Relaxed surfaces of TiPd3Zn2 (P2/m)

Miller indices refer to the conventional cell with roughly a = 4.5 Å, b = 2.9 Å, c = 6.9 Å, beta = 98.7°. A slab's termination, or an adsorbate's site, needn't be the most stable one. Unless it was free, the lattice is the bulk crystal's, which may come from another functional.

A (001) slab (36 Pd, 12 Ti and 24 Zn atoms), relaxed in r2SCAN with the first 36 atoms held:
72
Lattice="8.7521 0 0 0 9.0145 0 0 0 25.7082" pbc="T T F"
Pd 1.459 0.249 6.035
Pd 4.376 0.249 6.035
Pd 7.293 0.249 6.035
Pd 1.459 4.756 6.035
Pd 4.376 4.756 6.035
Pd 7.293 4.756 6.035
Zn 0 2.503 6.174
Zn 2.917 2.503 6.174
Zn 5.835 2.503 6.174
Zn 0 7.01 6.174
Zn 2.917 7.01 6.174
Zn 5.835 7.01 6.174
Ti 0 0.249 8.158
Ti 2.917 0.249 8.158
Ti 5.835 0.249 8.158
Ti 0 4.756 8.158
Ti 2.917 4.756 8.158
Ti 5.835 4.756 8.158
Pd 1.459 2.504 8.446
Pd 4.376 2.504 8.446
Pd 7.293 2.504 8.446
Pd 1.459 7.011 8.446
Pd 4.376 7.011 8.446
Pd 7.293 7.011 8.446
Pd 1.459 0.327 10.426
Pd 4.376 0.327 10.426
Pd 7.293 0.327 10.426
Pd 1.459 4.834 10.426
Pd 4.376 4.834 10.426
Pd 7.293 4.834 10.426
Zn 0 2.605 10.59
Zn 2.917 2.605 10.59
Zn 5.835 2.605 10.59
Zn 0 7.112 10.59
Zn 2.917 7.112 10.59
Zn 5.835 7.112 10.59
Zn 0 0.82 12.619
Zn 2.917 0.82 12.619
Zn 5.835 0.82 12.619
Zn 0 5.327 12.619
Zn 2.918 5.326 12.619
Zn 5.834 5.326 12.619
Pd 1.459 3.098 12.787
Pd 4.376 3.097 12.786
Pd 7.293 3.098 12.787
Pd 1.459 7.606 12.787
Pd 4.376 7.606 12.788
Pd 7.293 7.606 12.787
Pd 1.459 0.914 14.763
Pd 4.376 0.912 14.763
Pd 7.293 0.914 14.763
Pd 1.459 5.423 14.763
Pd 4.376 5.424 14.764
Pd 7.294 5.423 14.763
Ti 0 3.168 15.061
Ti 2.919 3.167 15.061
Ti 5.833 3.167 15.061
Ti 0 7.675 15.059
Ti 2.917 7.675 15.06
Ti 5.835 7.675 15.06
Zn 0 0.913 17.037
Zn 2.917 0.913 17.039
Zn 5.835 0.913 17.039
Zn 0 5.42 17.038
Zn 2.916 5.419 17.038
Zn 5.836 5.419 17.038
Pd 1.459 3.167 17.181
Pd 4.376 3.167 17.183
Pd 7.293 3.167 17.181
Pd 1.458 7.675 17.179
Pd 4.376 7.674 17.179
Pd 7.294 7.675 17.179

A (001) slab with CO added as an adsorbate (1 C, 1 O, 36 Pd, 12 Ti and 24 Zn atoms, net moment 0.3 μB), relaxed in r2SCAN with the first 36 atoms held:
74
Lattice="8.7521 0 0 0 9.0145 0 0 0 25.7082" pbc="T T F"
Pd 1.459 0.249 6.035
Pd 4.376 0.249 6.035
Pd 7.293 0.249 6.035
Pd 1.459 4.756 6.035
Pd 4.376 4.756 6.035
Pd 7.293 4.756 6.035
Zn 0 2.503 6.174
Zn 2.917 2.503 6.174
Zn 5.835 2.503 6.174
Zn 0 7.01 6.174
Zn 2.917 7.01 6.174
Zn 5.835 7.01 6.174
Ti 0 0.249 8.158
Ti 2.917 0.249 8.158
Ti 5.835 0.249 8.158
Ti 0 4.756 8.158
Ti 2.917 4.756 8.158
Ti 5.835 4.756 8.158
Pd 1.459 2.504 8.446
Pd 4.376 2.504 8.446
Pd 7.293 2.504 8.446
Pd 1.459 7.011 8.446
Pd 4.376 7.011 8.446
Pd 7.293 7.011 8.446
Pd 1.459 0.327 10.426
Pd 4.376 0.327 10.426
Pd 7.293 0.327 10.426
Pd 1.459 4.834 10.426
Pd 4.376 4.834 10.426
Pd 7.293 4.834 10.426
Zn 0 2.605 10.59
Zn 2.917 2.605 10.59
Zn 5.835 2.605 10.59
Zn 0 7.112 10.59
Zn 2.917 7.112 10.59
Zn 5.835 7.112 10.59
Zn 0.015 0.825 12.636
Zn 2.902 0.825 12.636
Zn 5.835 0.826 12.611
Zn 0.003 5.328 12.62
Zn 2.914 5.328 12.62
Zn 5.835 5.335 12.614
Pd 1.459 3.09 12.794
Pd 4.377 3.105 12.782
Pd 7.293 3.105 12.782
Pd 1.459 7.613 12.778
Pd 4.375 7.615 12.781
Pd 7.295 7.615 12.781
Pd 1.459 0.937 14.84
Pd 4.38 0.934 14.755
Pd 7.289 0.934 14.755
Pd 1.459 5.451 14.77
Pd 4.376 5.457 14.757
Pd 7.294 5.457 14.757
Ti 0.01 7.702 15.03
Ti 2.907 7.702 15.03
Ti 2.932 3.201 15.05
Ti 5.835 3.201 15.059
Ti 8.737 3.201 15.05
Ti 5.835 7.706 15.055
Zn 2.971 0.988 17.031
Zn 5.835 0.97 17.038
Zn 8.698 0.988 17.031
Zn 0.006 5.477 17.012
Zn 2.911 5.477 17.012
Zn 5.835 5.476 17.035
Pd 1.459 3.215 17.165
Pd 4.377 3.235 17.181
Pd 7.292 3.235 17.181
Pd 4.381 7.722 17.161
Pd 7.288 7.722 17.161
Pd 1.459 7.795 17.33
C 1.459 7.862 19.294
O 1.459 7.882 20.434
